Relaxed structures from a DFT study of Cd on Ga's site at the extrinsic stacking fault on (111) in GaAs (F-43m)

They can include metastable forms, forms that only their symmetry keeps from distorting, and reference structures, such as a clean host or a free molecule. Many lattices were held, and may come from another functional. Learned potentials proposed many of the starting structures, and made any amorphous part.

A periodic cell with the fault and a point defect at one site (84 As, 1 Cd and 83 Ga atoms, charge -1), relaxed in r2SCAN:
168
Lattice="12.0318 -6.9465 0 0 13.8931 0 0 0 22.9622" pbc="T T T"
As 10.025 -3.472 2.43
As 0.004 -0.001 2.435
As 4.013 0.003 2.442
As 8.022 -0.001 2.436
As 12.03 -0.001 2.429
As 2.012 3.469 2.441
As 6.015 3.469 2.441
As 10.033 3.474 2.429
As 4.013 6.943 2.435
As 8.028 6.946 2.43
As 2.009 10.413 2.43
As 6.017 10.413 2.429
Ga 8.024 -4.633 3.254
Ga 12.029 -4.628 3.25
Ga 6.017 -1.167 3.251
Ga 10.027 -1.159 3.258
Ga 4.014 2.314 3.294
Ga 8.03 2.319 3.25
Ga 2.001 5.789 3.25
Ga 6.026 5.789 3.251
Ga 10.031 5.788 3.258
Ga 0.003 9.26 3.254
Ga 4.013 9.258 3.258
Ga 2.01 12.726 3.25
As 8.023 -4.632 5.705
As 12.024 -4.627 5.695
As 6.018 -1.169 5.695
As 10.027 -1.158 5.711
As 4.012 2.315 5.744
As 8.031 2.319 5.695
As 1.997 5.794 5.695
As 6.026 5.794 5.695
As 10.028 5.788 5.711
As 0.001 9.26 5.705
As 4.012 9.261 5.71
As 2.006 12.724 5.695
Ga 10.026 -5.788 6.537
Ga 4.012 -2.315 6.538
Ga 8.023 -2.318 6.537
Ga 1.978 1.14 6.532
Ga 6.046 1.141 6.532
Ga 10.03 1.158 6.537
Ga 0.002 4.63 6.539
Ga 8.022 4.63 6.539
Ga 4.012 4.664 6.532
Ga 2.005 8.105 6.537
Ga 6.02 8.105 6.537
Ga 0.002 11.574 6.536
As 4.01 -2.297 9.007
As 8.043 -2.337 9.005
As 1.899 1.098 8.959
As 6.118 1.099 8.959
As 10.056 1.15 9.005
As 0.014 4.623 9.007
As 8.004 4.622 9.007
As 12.008 4.609 9.004
As 4.01 4.752 8.959
As 1.999 8.135 9.004
As 6.023 8.135 9.004
As 9.996 8.094 9.004
Ga 12.008 -4.657 9.805
Ga 8.021 -4.631 9.822
Ga 6.049 -1.162 9.804
Ga 10.04 -1.165 9.813
Cd 4.007 2.316 9.816
Ga 8.04 2.289 9.805
Ga 2.016 5.821 9.805
Ga 6.002 5.82 9.805
Ga 10.01 5.779 9.814
Ga 0 9.261 9.822
Ga 4.011 9.28 9.813
Ga 1.97 12.73 9.805
As 8.02 -4.63 12.278
As 10.029 -1.158 12.273
As 2.009 -1.149 12.271
As 6.009 -1.148 12.27
As 0.008 2.317 12.27
As 8.01 2.318 12.271
As 12.03 2.316 12.278
As 2.008 5.781 12.271
As 6.011 5.781 12.271
As 10.022 5.788 12.274
As 4.01 9.267 12.273
As 4.009 2.317 12.393
Ga 6.015 -3.461 13.092
Ga 10.033 -3.478 13.091
Ga 0 0.002 13.092
Ga 4.009 0.013 13.133
Ga 8.018 0.002 13.091
Ga 2.013 3.468 13.133
Ga 6.004 3.468 13.133
Ga 10.016 3.468 13.091
Ga 0.008 6.943 13.092
Ga 4.009 6.946 13.091
Ga 8.01 6.943 13.091
Ga 2.003 10.431 13.091
As 6.015 -3.473 15.568
As 10.025 -3.473 15.568
As 0.001 0.001 15.57
As 4.01 -0.016 15.601
As 8.019 0.001 15.57
As 1.991 3.482 15.601
As 6.03 3.482 15.601
As 10.026 3.474 15.568
As -0.001 6.947 15.568
As 4.01 6.945 15.57
As 8.021 6.947 15.568
As 2.004 10.42 15.568
Ga 8.021 -4.631 16.386
Ga 12.025 -4.632 16.402
Ga 6.02 -1.162 16.402
Ga 10.025 -1.157 16.387
Ga 4.011 2.316 16.387
Ga 8.028 2.315 16.402
Ga 2.003 5.795 16.402
Ga 6.018 5.795 16.402
Ga 10.027 5.79 16.387
Ga 0 9.262 16.386
Ga 4.01 9.261 16.387
Ga 2.001 12.73 16.403
As 8.022 -4.632 18.845
As 10.029 -1.16 18.846
As 4.012 2.314 18.848
As 10.026 5.787 18.846
As 0.001 9.261 18.845
As 4.011 9.263 18.846
As 12.029 -4.636 18.856
As 6.021 -1.161 18.856
As 8.025 2.311 18.856
As 2.007 5.792 18.856
As 6.016 5.792 18.856
As 2.001 12.733 18.857
Ga 4.011 -2.316 19.668
Ga 8.026 -2.318 19.668
Ga 2.008 1.158 19.67
Ga 6.016 1.157 19.67
Ga 10.03 1.154 19.668
Ga 0.002 4.629 19.668
Ga 4.011 4.629 19.67
Ga 8.022 4.63 19.668
Ga 12.029 4.628 19.668
Ga 2.007 8.107 19.668
Ga 6.017 8.107 19.668
Ga 10.024 8.101 19.669
As 10.028 -5.791 22.122
As 4.013 -2.316 22.124
As 8.024 -2.318 22.122
As 2.008 1.155 22.126
As 6.018 1.155 22.126
As 10.029 1.155 22.122
As 0.004 4.627 22.124
As 4.013 4.628 22.126
As 8.022 4.628 22.124
As 2.008 8.102 22.122
As 6.018 8.102 22.122
As 0.002 11.575 22.122
Ga 10.028 -3.474 22.941
Ga 8.024 -0.003 22.945
Ga 6.017 3.47 22.949
Ga 10.03 3.472 22.941
Ga 0.001 6.944 22.94
Ga 4.013 6.945 22.945
Ga 8.025 6.945 22.941
Ga 2.008 10.416 22.941
Ga 6.018 10.416 22.94
Ga 0.002 13.89 22.944
Ga 4.013 0 22.951
Ga 2.01 3.47 22.95

A periodic cell with the fault and a point defect at one site (84 As, 1 Cd and 83 Ga atoms, charge -1), relaxed in r2SCAN:
168
Lattice="12.0318 -6.9465 0 0 13.8931 0 0 0 22.9622" pbc="T T T"
As 6.02 -3.477 2.439
As 10.027 -3.474 2.44
As 0 -0.001 2.439
As 4.011 -0.002 2.44
As 8.021 -0.001 2.423
As 2.005 3.472 2.44
As 6.011 3.47 2.439
As 10.026 3.472 2.44
As 4.01 6.945 2.423
As 8.021 6.945 2.44
As 0 6.951 2.439
As 2.006 10.419 2.44
Ga 8.024 -4.634 3.262
Ga 2.005 -1.158 3.263
Ga 6.02 -1.158 3.251
Ga 10.024 -1.155 3.251
Ga 0 2.314 3.263
Ga 4.008 2.313 3.262
Ga 8.02 2.31 3.251
Ga 2.008 5.791 3.251
Ga 6.012 5.789 3.251
Ga 10.027 5.788 3.263
Ga 0 9.264 3.262
Ga 4.012 9.257 3.251
As 8.025 -4.634 5.714
As 2.007 -1.16 5.715
As 6.024 -1.158 5.701
As 10.022 -1.152 5.702
As 0 2.317 5.715
As 4.007 2.313 5.714
As 8.018 2.308 5.702
As 2.01 5.794 5.702
As 6.008 5.788 5.702
As 10.025 5.787 5.715
As 0 9.265 5.714
As 4.014 9.254 5.701
Ga 4.024 -2.324 6.519
Ga 8.026 -2.318 6.538
Ga 6.013 1.154 6.538
Ga 10.026 1.161 6.539
Ga 0.001 4.644 6.52
Ga 4.007 4.629 6.538
Ga 8.009 4.623 6.519
Ga 2.006 8.107 6.539
Ga 6.019 8.101 6.538
Ga 10.028 -5.79 6.551
Ga 2.005 1.156 6.551
Ga 0.001 11.578 6.551
As 10.035 -5.795 9.014
As 4.031 -2.328 8.974
As 8.03 -2.319 9.004
As 1.997 1.152 9.014
As 6.009 1.151 9.004
As 10.025 1.166 9.004
As 4.002 4.627 9.004
As 8.001 4.618 8.974
As 0 4.653 8.974
As 2.007 8.112 9.004
As 6.023 8.097 9.004
As 0 11.586 9.014
Ga 2.038 -1.178 9.825
Ga 6.022 -1.167 9.823
Ga 10.03 -1.15 9.823
Ga 4.001 2.309 9.833
Ga 8.011 2.313 9.823
Ga 0 2.352 9.826
Ga 2.001 5.797 9.823
Ga 6.01 5.78 9.823
Ga 9.994 5.769 9.826
Ga 0 9.272 9.833
Ga 4.02 9.26 9.823
Ga 8.03 9.255 9.833
As 2.106 -1.216 12.237
As 0 2.424 12.239
As 9.932 5.734 12.239
As 8.037 -4.641 12.285
As 6.047 -1.17 12.275
As 10.023 -1.127 12.275
As 3.994 2.305 12.285
As 7.996 2.295 12.275
As 2.01 5.82 12.275
As 5.987 5.776 12.275
As 4.036 9.241 12.275
As 0 9.281 12.285
Ga 6.031 -3.483 13.093
Ga 10.042 -3.441 13.081
Cd 0.006 -0.005 13.116
Ga 4.033 -0.031 13.081
Ga 8.022 -0.001 13.096
Ga 1.989 3.506 13.08
Ga 6 3.463 13.093
Ga 9.989 3.47 13.08
Ga 4.011 6.945 13.096
Ga 8 6.915 13.081
Ga 0 6.964 13.092
Ga 2.042 10.415 13.081
As 6.017 -3.475 15.567
As 10.037 -3.477 15.563
As 4.002 -0.008 15.563
As 8.021 -0.001 15.571
As 1.995 3.469 15.563
As 6.014 3.472 15.567
As 10.024 3.484 15.563
As 0 6.948 15.567
As 4.011 6.946 15.571
As 8.029 6.939 15.563
As 2.007 10.43 15.563
As 0 0 15.705
Ga 8.027 -4.635 16.374
Ga 1.998 -1.154 16.429
Ga 6.009 -1.156 16.384
Ga 10.028 -1.165 16.384
Ga 0 2.308 16.429
Ga 4.005 2.312 16.374
Ga 8.027 2.32 16.384
Ga 2.004 5.781 16.383
Ga 6.023 5.791 16.384
Ga 10.033 5.792 16.429
Ga 0 9.269 16.374
Ga 4.005 9.267 16.384
As 8.025 -4.634 18.838
As 6.017 -1.163 18.846
As 10.029 -1.155 18.846
As 4.006 2.312 18.838
As 8.016 2.316 18.846
As 2.002 5.791 18.845
As 6.014 5.784 18.846
As 0 9.266 18.838
As 4.014 9.262 18.846
As 2.023 -1.169 18.882
As 0 2.336 18.881
As 10.008 5.778 18.881
Ga 10.027 -5.79 19.67
Ga 4.022 -2.323 19.685
Ga 8.025 -2.318 19.657
Ga 2.004 1.157 19.67
Ga 6.011 1.155 19.657
Ga 10.026 1.162 19.657
Ga 0 4.644 19.685
Ga 4.006 4.628 19.657
Ga 8.01 4.624 19.685
Ga 2.005 8.109 19.657
Ga 6.02 8.101 19.657
Ga 0 11.578 19.67
As 10.025 -5.789 22.129
As 4.019 -2.321 22.139
As 8.023 -2.319 22.118
As 2.007 1.158 22.129
As 6.013 1.156 22.118
As 10.027 1.16 22.117
As 0 4.64 22.139
As 4.008 4.628 22.118
As 8.013 4.625 22.139
As 2.004 8.106 22.117
As 6.018 8.102 22.118
As 0 11.575 22.129
Ga 6.023 -3.479 22.947
Ga 10.027 -3.473 22.946
Ga 0 -0.001 22.945
Ga 4.011 -0.001 22.946
Ga 8.021 -0.001 22.931
Ga 2.005 3.474 22.946
Ga 6.008 3.468 22.947
Ga 10.026 3.472 22.946
Ga 4.01 6.946 22.931
Ga 8.02 6.945 22.946
Ga 0 6.954 22.947
Ga 2.006 10.419 22.946

A periodic cell with the fault and a point defect at one site (84 As, 1 Cd and 83 Ga atoms, charge -1), relaxed in r2SCAN:
168
Lattice="12.0318 -6.9465 0 0 13.8931 0 0 0 22.9622" pbc="T T T"
As 6.008 -3.468 2.436
As 10.007 -3.461 2.405
As 0.008 0.004 2.444
As 4.003 0.006 2.445
As 8.014 0.006 2.436
As 2.006 3.465 2.445
As 6.035 3.486 2.406
As 10.034 3.478 2.436
As -0.001 6.938 2.436
As 4.011 6.939 2.436
As 8.029 6.952 2.436
As 2.005 10.398 2.406
Ga 8.015 -4.623 3.252
Ga 12 -4.612 3.252
Ga 6.007 -1.151 3.264
Ga 10.017 -1.156 3.253
Ga 4.043 2.335 3.256
Ga 8.027 2.324 3.252
Ga 2.005 5.779 3.263
Ga 6.025 5.791 3.253
Ga 10.036 5.795 3.264
Ga 0.004 9.254 3.252
Ga 4.007 9.255 3.253
Ga 2.006 12.699 3.255
As 11.93 -4.572 5.666
As 5.997 -1.146 5.718
As 9.999 -1.137 5.707
As 8.05 2.329 5.707
As 12.026 2.284 5.707
As 4.103 2.37 5.671
As 2.005 5.769 5.718
As 6.04 5.81 5.707
As 10.044 5.8 5.718
As 4.013 9.232 5.707
As 7.989 9.275 5.707
As 2.004 12.63 5.67
Ga 10.003 -5.757 6.513
Ga 8.004 -2.305 6.524
Ga 11.993 -2.311 6.513
Ga 6.035 1.19 6.513
Ga 10.025 1.159 6.528
Ga 4.048 4.634 6.512
Ga 8.037 4.642 6.524
Ga 2.005 8.086 6.524
Ga 6.014 8.105 6.528
Ga 0.017 11.545 6.512
Ga 3.992 11.547 6.513
Cd 1.995 1.165 6.552
As 10.035 -5.783 8.995
As 8.019 -2.315 9
As 12.03 -2.327 8.996
As 6.007 1.164 8.995
As 10.026 1.157 9.003
As 4.011 4.62 8.994
As 8.022 4.631 8.999
As 2.004 8.102 8.999
As 6.015 8.104 9.003
As 0.009 11.581 8.994
As 4 11.581 8.995
As 2.005 1.157 9.139
Ga 8.028 -4.635 9.816
Ga 6.009 -1.155 9.809
Ga 10.031 -1.163 9.816
Ga 8.013 2.312 9.815
Ga 2.004 5.782 9.809
Ga 6.009 5.783 9.815
Ga 10.031 5.791 9.808
Ga 0 9.269 9.815
Ga 4.008 9.269 9.816
Ga 2.004 -1.151 9.859
Ga 0.006 2.311 9.86
Ga 4.002 2.311 9.859
As 8.021 -4.629 12.276
As 12.013 -4.621 12.309
As 6.014 -1.158 12.271
As 10.023 -1.16 12.276
As 4.03 2.325 12.309
As 8.023 2.317 12.275
As 2.006 5.784 12.271
As 6.021 5.786 12.275
As 10.03 5.789 12.27
As 0.003 9.258 12.275
As 4.009 9.258 12.276
As 2.006 12.712 12.309
Ga 10.016 -3.469 13.122
Ga 0.002 -0.001 13.103
Ga 4.009 -0.001 13.103
Ga 8.02 0.001 13.095
Ga 2.006 3.47 13.103
Ga 6.027 3.478 13.12
Ga 10.03 3.472 13.094
Ga -0.001 6.942 13.095
Ga 4.012 6.942 13.095
Ga 8.024 6.947 13.095
Ga 2.006 10.405 13.121
Ga 6.013 10.419 13.095
As 10.022 -3.471 15.589
As 0.002 -0.002 15.574
As 4.013 -0.002 15.575
As 8.022 0 15.569
As 2.008 3.472 15.575
As 6.026 3.476 15.588
As 10.031 3.472 15.568
As 0.001 6.943 15.569
As 4.014 6.943 15.569
As 8.024 6.946 15.569
As 2.008 10.41 15.588
As 6.016 10.418 15.569
Ga 2.008 -1.161 16.395
Ga 6.018 -1.159 16.39
Ga 10.027 -1.154 16.398
Ga 0.002 2.314 16.395
Ga 4.015 2.315 16.395
Ga 8.029 2.314 16.398
Ga 2.008 5.786 16.39
Ga 6.021 5.792 16.398
Ga 10.03 5.788 16.39
Ga -0.001 9.256 16.397
Ga 4.017 9.256 16.398
Ga 8.018 9.259 16.398
As 2.007 -1.158 18.849
As 6.015 -1.158 18.843
As 0.003 2.314 18.849
As 4.013 2.314 18.85
As 2.007 5.784 18.842
As 10.032 5.789 18.842
As 10.028 -1.157 18.852
As 8.026 2.314 18.852
As 6.019 5.79 18.852
As 0 9.259 18.852
As 4.015 9.259 18.852
As 8.021 9.26 18.852
Ga 10.029 -5.79 19.668
Ga 4.013 -2.316 19.668
Ga 8.018 -2.314 19.662
Ga 2.008 1.157 19.674
Ga 6.018 1.156 19.668
Ga 10.029 1.157 19.677
Ga 0.003 4.629 19.668
Ga 4.012 4.63 19.668
Ga 8.029 4.633 19.662
Ga 2.008 8.097 19.662
Ga 6.018 8.103 19.677
Ga 0.002 11.577 19.668
As 10.031 -5.787 22.12
As 4.009 -2.314 22.121
As 8.011 -2.309 22.112
As 2.007 1.157 22.127
As 6.014 1.159 22.121
As 10.028 1.158 22.129
As 0.001 4.627 22.121
As 4.011 4.628 22.121
As 8.033 4.638 22.112
As 2.006 8.091 22.112
As 6.017 8.104 22.13
As 0.004 11.579 22.121
Ga 6.012 -3.471 22.945
Ga 10.014 -3.465 22.926
Ga 8.018 0.003 22.946
Ga 6.031 3.481 22.926
Ga 10.033 3.477 22.946
Ga 0.001 6.941 22.945
Ga 4.013 6.941 22.946
Ga 8.028 6.95 22.946
Ga 2.006 10.403 22.927
Ga 0.003 0 22.956
Ga 4.012 0 22.956
Ga 2.007 3.472 22.957

A periodic cell with the fault and a point defect at one site (84 As, 1 Cd and 83 Ga atoms, charge -1), relaxed in r2SCAN:
168
Lattice="12.0318 -6.9465 0 0 13.8931 0 0 0 22.9622" pbc="T T T"
Ga 8.034 -0.006 -0.002
Ga 12.024 6.941 -0.002
As 6.018 -3.47 2.431
As 10.031 -3.474 2.432
As 4.013 -0.001 2.441
As 2.006 3.475 2.44
As 6.019 3.475 2.441
As 10.026 3.472 2.432
As 0.005 6.946 2.431
As 8.021 6.946 2.432
As 2.007 10.423 2.432
As 8.031 -0.004 2.451
As 12.026 6.942 2.451
As 4.013 6.956 2.451
Ga 8.024 -4.63 3.248
Ga 0.002 9.263 3.248
Ga 2.007 -1.158 3.259
Ga 6.019 -1.157 3.259
Ga 10.036 -1.161 3.258
Ga 0.002 2.316 3.259
Ga 4.013 2.316 3.257
Ga 8.024 2.315 3.259
Ga 2.008 5.79 3.258
Ga 6.018 5.79 3.259
Ga 10.022 5.785 3.258
Ga 4.013 9.271 3.258
As 8.023 -4.631 5.702
As 2.007 -1.158 5.714
As 6.019 -1.157 5.713
As 10.034 -1.161 5.71
As 0.002 2.315 5.713
As 4.013 2.315 5.712
As 8.023 2.315 5.714
As 2.008 5.789 5.713
As 6.018 5.789 5.713
As 10.024 5.786 5.71
As 0.002 9.262 5.702
As 4.013 9.268 5.71
Ga 4.013 -2.314 6.542
Ga 8.027 -2.317 6.532
Ga 2.009 1.158 6.542
Ga 6.017 1.158 6.543
Ga 10.032 1.156 6.532
Ga 0.004 4.63 6.541
Ga 4.013 4.629 6.542
Ga 8.022 4.63 6.542
Ga 2.009 8.108 6.532
Ga 6.018 8.107 6.531
Ga 10.026 8.103 6.532
Ga -0.001 11.576 6.531
As 4.011 -2.314 9.006
As 8.028 -2.319 8.996
As 2.01 1.159 9.009
As 6.013 1.159 9.009
As 10.032 1.152 8.996
As 0.003 4.628 9.006
As 4.012 4.625 9.009
As 8.02 4.628 9.006
As 12.027 4.628 8.996
As 2.007 8.109 8.996
As 6.016 8.109 8.996
As 10.023 8.099 8.996
Ga 8.022 -4.632 9.823
Ga 12.026 -4.639 9.821
Ga 6.025 -1.161 9.821
Ga 10.029 -1.161 9.828
Ga 8.028 2.308 9.821
Ga 2.008 5.795 9.82
Ga 6.014 5.796 9.821
Ga 10.024 5.786 9.828
Ga 0.001 9.261 9.823
Ga 4.011 9.264 9.828
Ga 1.997 12.732 9.82
Ga 4.011 2.314 9.864
As 12.022 -4.638 12.263
As 6.025 -1.165 12.263
As 10.028 -1.16 12.278
As 4.011 2.314 12.312
As 8.031 2.309 12.263
As 2.005 5.798 12.263
As 6.017 5.798 12.263
As 10.026 5.787 12.278
As 0.001 9.26 12.272
As 4.011 9.261 12.278
As 8.021 9.26 12.272
As 1.997 12.728 12.263
Ga 10.024 -3.477 13.103
Ga 4.011 -0.035 13.1
Ga 8.021 -0.002 13.105
Ga 1.977 3.488 13.099
Ga 6.045 3.488 13.1
Ga 10.029 3.47 13.104
Ga 0 6.947 13.103
Ga 4.011 6.944 13.105
Ga 8.021 6.947 13.103
Ga 2.003 10.417 13.103
Ga 6.018 10.417 13.103
Ga 0.001 13.891 13.106
As 4.011 -0.119 15.527
As 1.902 3.531 15.526
As 6.119 3.531 15.527
As 9.997 -3.465 15.571
As 0.017 0.007 15.573
As 8.006 0.008 15.573
As 12.01 0.019 15.571
As 10.058 3.48 15.571
As 4.012 6.927 15.573
As 8.046 6.967 15.571
As 1.999 10.387 15.571
As 6.025 10.389 15.571
Ga 8.022 -4.632 16.391
Ga 12.011 -4.606 16.372
Ga 6.003 -1.189 16.371
Ga 10.013 -1.15 16.38
Cd 4.01 2.316 16.393
Ga 8.043 2.342 16.372
Ga 1.974 5.792 16.371
Ga 6.052 5.792 16.372
Ga 10.043 5.796 16.38
Ga 4.013 9.244 16.379
Ga 0.002 9.26 16.391
Ga 2.019 12.702 16.371
As 6.015 -1.15 18.839
As 10.026 -1.157 18.841
As 2.009 -1.15 18.839
As 0.01 2.312 18.839
As 8.014 2.313 18.84
As 2.013 5.782 18.839
As 6.012 5.781 18.839
As 10.031 5.789 18.842
As 4.013 9.258 18.841
As 8.023 -4.632 18.85
As 0.001 9.261 18.85
As 4.012 2.315 18.973
Ga 10.037 -5.786 19.657
Ga 4.012 -2.313 19.652
Ga 8.016 -2.31 19.656
Ga 2.016 1.162 19.699
Ga 6.009 1.162 19.699
Ga 10.019 1.161 19.656
Ga 0.005 4.628 19.652
Ga 4.012 4.621 19.698
Ga 8.021 4.629 19.653
Ga 2.008 8.094 19.656
Ga 6.017 8.094 19.656
Ga 0.01 11.582 19.657
As 4.012 -2.313 22.116
As 8.026 -2.314 22.12
As 10.029 1.155 22.12
As 0.004 4.63 22.116
As 8.021 4.63 22.117
As 2.011 8.106 22.12
As 6.016 8.106 22.12
As 10.028 8.101 22.12
As -0.001 11.579 22.12
As 1.99 1.147 22.153
As 6.036 1.147 22.153
As 4.013 4.652 22.153
Ga 6.019 -3.47 22.933
Ga 10.031 -3.475 22.934
Ga 4.013 0.001 22.944
Ga 2.009 3.473 22.944
Ga 6.017 3.473 22.944
Ga 10.026 3.471 22.935
Ga 0.005 6.946 22.933
Ga 8.021 6.946 22.935
Ga 2.007 10.423 22.934
Ga 4.014 6.959 22.96

A periodic cell with the fault and a point defect at one site (84 As, 1 Cd and 83 Ga atoms, charge -1), relaxed in r2SCAN:
168
Lattice="12.0318 -6.9465 0 0 13.8931 0 0 0 22.9622" pbc="T T T"
Ga 0.009 0.004 0.013
Ga 4.003 0.004 0.012
Ga 2.006 3.463 0.012
As 6.019 -3.474 2.433
As 10.03 -3.476 2.43
As 8.023 -0.004 2.434
As 6.015 3.471 2.43
As 10.025 3.473 2.434
As 0.003 6.948 2.433
As 4.01 6.948 2.434
As 8.021 6.943 2.434
As 2.006 10.421 2.43
As 4.029 -0.011 2.467
As 2.006 3.493 2.467
As 12.015 6.935 2.467
Ga 8.025 -4.633 3.248
Ga 10.03 -1.16 3.247
Ga 8.02 2.313 3.248
Ga 6.015 5.787 3.247
Ga 0.001 9.264 3.248
Ga 4.012 9.264 3.248
Ga 2.007 -1.157 3.258
Ga 6.028 -1.165 3.272
Ga 0.002 2.315 3.258
Ga 4.011 2.314 3.258
Ga 2.006 5.8 3.272
Ga 10.017 5.782 3.272
As 8.025 -4.632 5.707
As 2.007 -1.16 5.716
As 6.025 -1.163 5.724
As 10.03 -1.16 5.707
As 0 2.316 5.716
As 4.014 2.316 5.716
As 8.02 2.315 5.707
As 2.007 5.797 5.724
As 6.016 5.786 5.707
As 10.021 5.784 5.725
As 0.002 9.263 5.707
As 4.012 9.263 5.707
Ga 10.027 -5.79 6.539
Ga 4.014 -2.316 6.539
Ga 8.029 -2.319 6.541
Ga 2.007 1.157 6.538
Ga 6.019 1.156 6.539
Ga 10.028 1.157 6.526
Ga 0.002 4.632 6.539
Ga 4.012 4.632 6.539
Ga 8.017 4.627 6.541
Ga 2.007 8.111 6.541
Ga 6.018 8.104 6.526
Ga 0.001 11.577 6.539
As 10.028 -5.789 9.008
As 4.012 -2.316 9.008
As 8.025 -2.317 9.008
As 2.007 1.157 9.008
As 6.017 1.158 9.008
As 10.028 1.157 8.993
As 0.002 4.63 9.008
As 4.012 4.63 9.008
As 8.02 4.629 9.008
As 2.007 8.106 9.008
As 6.017 8.104 8.993
As 0.002 11.577 9.008
Ga 2.007 -1.158 9.834
Ga 6.018 -1.159 9.829
Ga 10.028 -1.154 9.824
Ga 0.002 2.315 9.834
Ga 4.011 2.314 9.834
Ga 8.026 2.312 9.824
Ga 12.029 2.313 9.823
Ga 2.007 5.789 9.829
Ga 6.016 5.793 9.824
Ga 10.027 5.788 9.828
Ga 4.016 9.26 9.824
Ga 8.019 9.259 9.823
As 6.015 -1.157 12.279
As 10.026 -1.151 12.271
As 0 2.317 12.283
As 4.013 2.316 12.283
As 8.03 2.314 12.271
As 12.028 2.31 12.271
As 2.007 5.786 12.279
As 6.02 5.796 12.271
As 10.03 5.79 12.278
As 4.017 9.256 12.271
As 8.015 9.26 12.271
As 2.007 12.733 12.283
Ga 6.014 -3.472 13.106
Ga 10.015 -3.467 13.087
Ga 0.001 0 13.116
Ga 4.012 -0.001 13.117
Ga 8.02 0.001 13.106
Ga 2.006 3.473 13.117
Ga 6.029 3.48 13.086
Ga 10.03 3.474 13.106
Ga 0.001 6.943 13.106
Ga 4.012 6.943 13.106
Ga 8.025 6.948 13.106
Ga 2.006 10.405 13.086
As 10.006 -3.461 15.542
As 6.038 3.485 15.541
As 2.007 10.395 15.541
As 0.009 0.005 15.579
As 4.004 0.004 15.581
As 8.016 0.006 15.572
As 2.006 3.464 15.581
As 10.036 3.475 15.571
As 0 6.938 15.572
As 4.014 6.937 15.572
As 8.029 6.952 15.571
As 6.009 10.422 15.571
Ga 8.016 -4.624 16.392
Ga 11.999 -4.612 16.392
Ga 6.008 -1.153 16.399
Ga 10.019 -1.156 16.392
Ga 4.045 2.335 16.391
Ga 8.028 2.323 16.392
Ga 2.007 5.778 16.399
Ga 6.027 5.789 16.392
Ga 10.037 5.794 16.398
Ga 0.005 9.253 16.392
Ga 4.009 9.253 16.392
Ga 2.006 12.696 16.391
As 11.937 -4.578 18.808
As 10.003 -1.141 18.846
As 8.051 2.326 18.846
As 12.027 2.284 18.846
As 4.109 2.372 18.806
As 6.041 5.806 18.846
As 4.016 9.23 18.846
As 7.993 9.272 18.846
As 2.006 12.619 18.806
As 6.001 -1.15 18.852
As 2.006 5.77 18.853
As 10.043 5.797 18.851
Ga 10.007 -5.763 19.645
Ga 11.999 -2.313 19.646
Ga 6.038 1.184 19.646
Ga 4.045 4.635 19.646
Ga 0.013 11.545 19.646
Ga 3.998 11.545 19.645
Ga 8.006 -2.308 19.657
Cd 2.011 1.153 19.668
Ga 10.027 1.156 19.661
Ga 8.039 4.639 19.657
Ga 2.006 8.085 19.658
Ga 6.017 8.103 19.661
As 10.036 -5.792 22.114
As 4.009 -2.308 22.115
As 8.02 -2.316 22.119
As 6.008 1.155 22.115
As 10.027 1.157 22.122
As 0.007 4.624 22.115
As 4.005 4.624 22.115
As 8.024 4.631 22.119
As 2.006 8.101 22.119
As 6.017 8.103 22.122
As 0.003 11.585 22.115
As 2.006 1.157 22.249
Ga 6.009 -3.47 22.932
Ga 10.031 -3.476 22.929
Ga 8.014 0.003 22.933
Ga 6.014 3.471 22.928
Ga 10.035 3.477 22.933
Ga 0.001 6.937 22.932
Ga 4.011 6.937 22.933
Ga 8.03 6.95 22.933
Ga 2.006 10.423 22.929
